Relaxed surfaces of Ni7Pt (Fm-3m)

Miller indices refer to the conventional cell with roughly a = 7.2 Å. A slab's termination, or an adsorbate's site, needn't be the most stable one. Unless it was free, the lattice is the bulk crystal's, which may come from another functional.

A (111) slab with H2O added as an adsorbate (H2Ni63OPt9, net moment 52.1 μB), relaxed in r2SCAN with the first 36 atoms held:
75
Lattice="0 8.7195 0 -7.5513 4.3598 0 0 0 24.4961" pbc="T T F"
Pt -2.517 1.453 5.827
Pt -5.034 5.813 5.827
Pt 0 5.813 5.827
Ni 0 1.454 5.911
Ni -6.292 3.633 5.911
Ni -3.776 3.633 5.911
Ni -1.258 3.633 5.911
Ni -2.517 5.814 5.911
Ni -6.293 7.992 5.911
Ni -3.775 7.992 5.911
Ni -1.259 7.992 5.911
Ni -5.034 10.174 5.911
Ni -1.265 0.73 7.911
Ni -5.034 2.907 7.925
Ni -2.517 2.899 7.911
Ni 0 2.907 7.925
Ni -6.286 5.09 7.911
Ni -3.782 5.09 7.911
Ni -1.252 5.09 7.911
Ni -5.034 7.259 7.911
Ni -2.517 7.266 7.925
Ni 0 7.259 7.911
Ni -6.299 9.45 7.911
Ni -3.769 9.45 7.911
Pt 0 0 9.97
Ni -3.776 2.18 9.97
Ni -1.259 2.18 9.97
Ni -5.034 4.36 9.97
Pt -2.517 4.36 9.97
Ni 0 4.36 9.97
Ni -6.293 6.54 9.97
Ni -3.776 6.54 9.97
Ni -1.259 6.54 9.97
Pt -5.034 8.72 9.97
Ni -2.517 8.72 9.97
Ni -6.293 10.899 9.97
Ni -2.516 1.454 12.018
Ni -0.006 1.457 12.042
Ni -6.292 3.634 12.033
Ni -3.777 3.631 12.025
Ni -1.258 3.626 12.042
Ni -5.038 5.814 12.012
Ni -2.516 5.814 12.033
Ni -0.001 5.81 12.012
Ni -6.301 7.989 12.034
Ni -3.777 7.99 12.031
Ni -1.261 7.994 12.025
Ni -5.038 10.174 12.032
Ni -1.264 0.735 14.091
Pt -5.031 2.911 14.09
Ni -2.513 2.899 14.089
Pt -0.008 2.902 14.129
Ni -6.287 5.094 14.062
Ni -3.779 5.09 14.052
Ni -1.249 5.088 14.06
Ni -5.035 7.266 14.06
Pt -2.512 7.267 14.089
Ni -6.294 9.447 14.06
Ni -3.769 9.451 14.056
Ni -7.55 11.623 14.054
Ni -3.75 2.167 16.093
Ni -7.521 4.349 16.065
Ni -5.01 4.4 16.113
Ni -2.512 4.396 16.061
Ni -6.22 6.526 16.111
Ni -3.787 6.533 16.119
Ni -1.213 6.541 16.113
Ni -5.02 8.729 16.073
Ni -7.529 8.792 16.11
Ni -2.516 8.751 16.091
Ni -6.305 10.895 16.12
Ni -1.25 2.187 16.252
O -1.35 2.144 18.345
H -1.549 1.221 18.561
H -2.157 2.634 18.56

A (111) slab with H2O added as an adsorbate (H2Ni63OPt9, net moment 52.1 μB), relaxed in r2SCAN with the first 36 atoms held:
75
Lattice="0 8.7195 0 -7.5513 4.3598 0 0 0 24.4961" pbc="T T F"
Ni 0 0 5.917
Ni -3.747 2.163 5.881
Ni -1.287 2.163 5.881
Ni -5.034 4.393 5.881
Ni -2.517 4.36 5.917
Ni 0 4.393 5.881
Ni -6.264 6.523 5.881
Ni -3.805 6.523 5.881
Ni -1.23 6.523 5.881
Ni -5.034 8.72 5.917
Ni -2.517 8.753 5.881
Ni -6.322 10.883 5.881
Ni -1.261 0.728 7.932
Pt -5.034 2.907 7.905
Ni -2.517 2.903 7.932
Pt 0 2.907 7.905
Ni -6.29 5.088 7.932
Ni -3.778 5.088 7.932
Ni -1.256 5.088 7.932
Ni -5.034 7.263 7.932
Pt -2.517 7.266 7.905
Ni 0 7.263 7.932
Ni -6.295 9.448 7.932
Ni -3.773 9.448 7.932
Ni -2.517 1.453 9.97
Ni 0 1.453 9.97
Ni -6.293 3.633 9.97
Ni -3.776 3.633 9.97
Ni -1.259 3.633 9.97
Ni -5.034 5.813 9.97
Ni -2.517 5.813 9.97
Ni 0 5.813 9.97
Ni -6.293 7.993 9.97
Ni -3.776 7.993 9.97
Ni -1.259 7.993 9.97
Ni -5.034 10.173 9.97
Pt 0 0.001 12.049
Ni -3.778 2.182 12.02
Ni -1.254 2.181 12.024
Ni -5.036 4.357 12.013
Pt -2.517 4.36 12.044
Ni 0 4.354 12.015
Ni -6.297 6.541 12.024
Ni -3.774 6.542 12.02
Ni -1.259 6.541 12.019
Pt -5.035 8.72 12.044
Ni -2.516 8.717 12.013
Ni -6.292 10.9 12.019
Ni -1.251 0.742 14.106
Ni -5.034 2.907 14.056
Ni -2.515 2.895 14.081
Ni 0 2.894 14.092
Ni -6.3 5.102 14.106
Ni -3.789 5.089 14.077
Ni -1.247 5.09 14.083
Ni -5.037 7.255 14.08
Ni -2.517 7.267 14.056
Ni 0 7.257 14.083
Ni -6.304 9.449 14.083
Ni -3.763 9.449 14.077
Ni -3.779 3.629 16.071
Ni -1.276 3.642 16.073
Ni -2.513 5.814 16.076
Ni -6.275 8.002 16.073
Ni -3.772 7.988 16.071
Ni -1.277 7.973 16.061
Ni -5.039 10.174 16.076
Ni -6.275 12.333 16.062
Ni -0.001 1.451 16.214
Pt -5.015 5.811 16.161
Pt 0 5.81 16.172
Pt -2.536 10.171 16.161
O -7.548 5.795 18.353
H -0.758 0.892 18.6
H -6.764 5.28 18.589

A (111) slab with NH3 added as an adsorbate (H3NNi63Pt9, net moment 52 μB), relaxed in r2SCAN with the first 36 atoms held:
76
Lattice="0 8.7195 0 -7.5513 4.3598 0 0 0 24.4961" pbc="T T F"
Pt -2.517 1.453 5.827
Pt -5.034 5.813 5.827
Pt 0 5.813 5.827
Ni 0 1.454 5.911
Ni -6.292 3.633 5.911
Ni -3.776 3.633 5.911
Ni -1.258 3.633 5.911
Ni -2.517 5.814 5.911
Ni -6.293 7.992 5.911
Ni -3.775 7.992 5.911
Ni -1.259 7.992 5.911
Ni -5.034 10.174 5.911
Ni -1.265 0.73 7.911
Ni -5.034 2.907 7.925
Ni -2.517 2.899 7.911
Ni 0 2.907 7.925
Ni -6.286 5.09 7.911
Ni -3.782 5.09 7.911
Ni -1.252 5.09 7.911
Ni -5.034 7.259 7.911
Ni -2.517 7.266 7.925
Ni 0 7.259 7.911
Ni -6.299 9.45 7.911
Ni -3.769 9.45 7.911
Pt 0 0 9.97
Ni -3.776 2.18 9.97
Ni -1.259 2.18 9.97
Ni -5.034 4.36 9.97
Pt -2.517 4.36 9.97
Ni 0 4.36 9.97
Ni -6.293 6.54 9.97
Ni -3.776 6.54 9.97
Ni -1.259 6.54 9.97
Pt -5.034 8.72 9.97
Ni -2.517 8.72 9.97
Ni -6.293 10.899 9.97
Ni -0.001 1.456 12.025
Ni -3.777 3.634 12.032
Ni -1.256 3.634 12.032
Ni -5.032 5.815 12.011
Ni -2.517 5.821 12.034
Ni -0.001 5.814 12.011
Ni -6.294 7.99 12.033
Ni -3.769 7.998 12.042
Ni -1.265 7.997 12.042
Ni -5.033 10.175 12.026
Ni -2.517 10.171 12.019
Ni -6.291 12.35 12.033
Ni -2.517 2.898 14.058
Ni -6.289 5.085 14.051
Ni -3.775 5.086 14.055
Ni -1.258 5.086 14.055
Pt -7.549 7.259 14.095
Ni -5.029 7.257 14.057
Pt -2.517 7.277 14.133
Ni -0.004 7.256 14.057
Ni -6.295 9.445 14.052
Ni -3.763 9.446 14.095
Ni -1.27 9.446 14.094
Pt -5.036 11.619 14.095
Ni -1.282 2.162 16.094
Ni -2.516 4.345 16.073
Ni -5.034 4.371 16.121
Ni -6.268 6.496 16.113
Ni -3.83 6.476 16.102
Ni -1.203 6.476 16.102
Ni -7.55 8.731 16.121
Ni -5.063 8.692 16.06
Ni -6.316 10.856 16.113
Ni -3.75 10.881 16.094
Ni -7.52 13.052 16.059
Ni -2.515 8.704 16.283
N -2.509 8.734 18.294
H -2.55 7.78 18.641
H -3.308 9.241 18.661
H -1.666 9.168 18.656

A (111) slab with NH3 added as an adsorbate (H3NNi63Pt9, net moment 52 μB), relaxed in r2SCAN with the first 36 atoms held:
76
Lattice="0 8.7195 0 -7.5513 4.3598 0 0 0 24.4961" pbc="T T F"
Ni 0 0 5.917
Ni -3.747 2.163 5.881
Ni -1.287 2.163 5.881
Ni -5.034 4.393 5.881
Ni -2.517 4.36 5.917
Ni 0 4.393 5.881
Ni -6.264 6.523 5.881
Ni -3.805 6.523 5.881
Ni -1.23 6.523 5.881
Ni -5.034 8.72 5.917
Ni -2.517 8.753 5.881
Ni -6.322 10.883 5.881
Ni -1.261 0.728 7.932
Pt -5.034 2.907 7.905
Ni -2.517 2.903 7.932
Pt 0 2.907 7.905
Ni -6.29 5.088 7.932
Ni -3.778 5.088 7.932
Ni -1.256 5.088 7.932
Ni -5.034 7.263 7.932
Pt -2.517 7.266 7.905
Ni 0 7.263 7.932
Ni -6.295 9.448 7.932
Ni -3.773 9.448 7.932
Ni -2.517 1.453 9.97
Ni 0 1.453 9.97
Ni -6.293 3.633 9.97
Ni -3.776 3.633 9.97
Ni -1.259 3.633 9.97
Ni -5.034 5.813 9.97
Ni -2.517 5.813 9.97
Ni 0 5.813 9.97
Ni -6.293 7.993 9.97
Ni -3.776 7.993 9.97
Ni -1.259 7.993 9.97
Ni -5.034 10.173 9.97
Ni -3.778 2.181 12.019
Ni -1.255 2.179 12.013
Ni -5.035 4.359 12.02
Pt -2.517 4.36 12.043
Ni 0 4.356 12.019
Ni -6.293 6.539 12.02
Ni -3.77 6.543 12.014
Ni -1.261 6.543 12.024
Pt -5.034 8.719 12.043
Ni -2.515 8.715 12.025
Pt -0.001 8.719 12.049
Ni -6.291 10.902 12.013
Ni -2.51 2.891 14.078
Ni 0 2.905 14.056
Ni -6.284 5.09 14.085
Ni -3.785 5.095 14.082
Ni -1.248 5.094 14.077
Ni -5.031 7.253 14.082
Ni -2.5 7.275 14.096
Ni -0.021 7.269 14.111
Ni -1.265 9.425 14.112
Ni -6.301 9.458 14.077
Ni -3.762 9.45 14.077
Ni -5.035 11.625 14.056
Ni -6.261 3.626 16.06
Ni -3.776 3.638 16.075
Ni -1.252 3.632 16.069
Ni -7.54 5.842 16.06
Ni -2.514 5.79 16.063
Ni -6.288 7.988 16.075
Ni -3.793 8.005 16.064
Ni -5.03 10.177 16.069
Pt -2.526 1.471 16.16
Pt -5.026 5.816 16.177
Pt -7.539 10.153 16.158
Ni -1.246 7.998 16.27
N -1.223 7.994 18.313
H -2.05 7.527 18.672
H -0.406 7.503 18.662
H -1.213 8.942 18.677
